Relaxed crystal structures

Ti4Ni9Pd3 (P-3m1), relaxed in r2SCAN:
{"group": "P-3m1", "cell": {"a": 5.211, "c": 8.393}, "sites": [["Ti", "1a", 0, 0, 0], ["Ti", "1b", 0, 0, 0.5], ["Ti", "2d", "1/3", "2/3", 0.264], ["Pd", "3e", 0.5, 0, 0], ["Ni", "3f", 0.5, 0, 0.5], ["Ni", "6i", 0.8296, 0.6592, 0.259]]}

TiNi3 (R-3m), relaxed in r2SCAN:
{"group": "R-3m", "cell": {"a": 5.051, "c": 24.74}, "sites": [["Ti", "6c", 0, 0, 0.1275], ["Ti", "6c", 0, 0, 0.2905], ["Ni", "18h", 0.4942, 0.5058, 0.1243], ["Ni", "18h", 0.5012, 0.4988, 0.2919]]}

Ti2Ni5Pt (Cmcm), relaxed in PBEsol:
{"group": "Cmcm", "cell": {"a": 5.147, "b": 8.883, "c": 8.352}, "sites": [["Ti", "4a", 0, 0, 0], ["Ti", "4c", 0, 0.3252, 0.25], ["Pt", "4b", 0, 0.5, 0], ["Ni", "8d", 0.25, 0.25, 0], ["Ni", "4c", 0, 0.83, 0.25], ["Ni", "8g", 0.2523, 0.0897, 0.25]]}

Ti2Ni5Pt (Ama2), relaxed in r2SCAN:
{"group": "Ama2", "cell": {"a": 8.378, "b": 8.949, "c": 5.156}, "sites": [["Ti", "4a", 0, 0, -0.0095], ["Ti", "4b", 0.25, 0.3333, 0], ["Ni", "4a", 0, 0, 0.5089], ["Ni", "8c", -0.0036, 0.2523, 0.2514], ["Ni", "4b", 0.25, 0.8297, 0.0008], ["Pt", "4b", 0.25, 0.0863, 0.2563], ["Ni", "4b", 0.25, 0.0872, 0.7427]]}

Ti2Ni5Pt (C2/m), relaxed in r2SCAN:
{"group": "C2/m", "cell": {"a": 8.909, "b": 5.173, "c": 8.897, "beta": 109.54}, "sites": [["Ti", "4i", 0.122, 0, 0.3782], ["Ti", "4i", 0.2888, 0, 0.8785], ["Pt", "4i", 0.6189, 0, 0.3714], ["Ni", "8j", 0.3745, 0.246, 0.3678], ["Ni", "4i", 0.7944, 0, 0.8755], ["Ni", "8j", 0.5442, 0.2555, 0.8805]]}
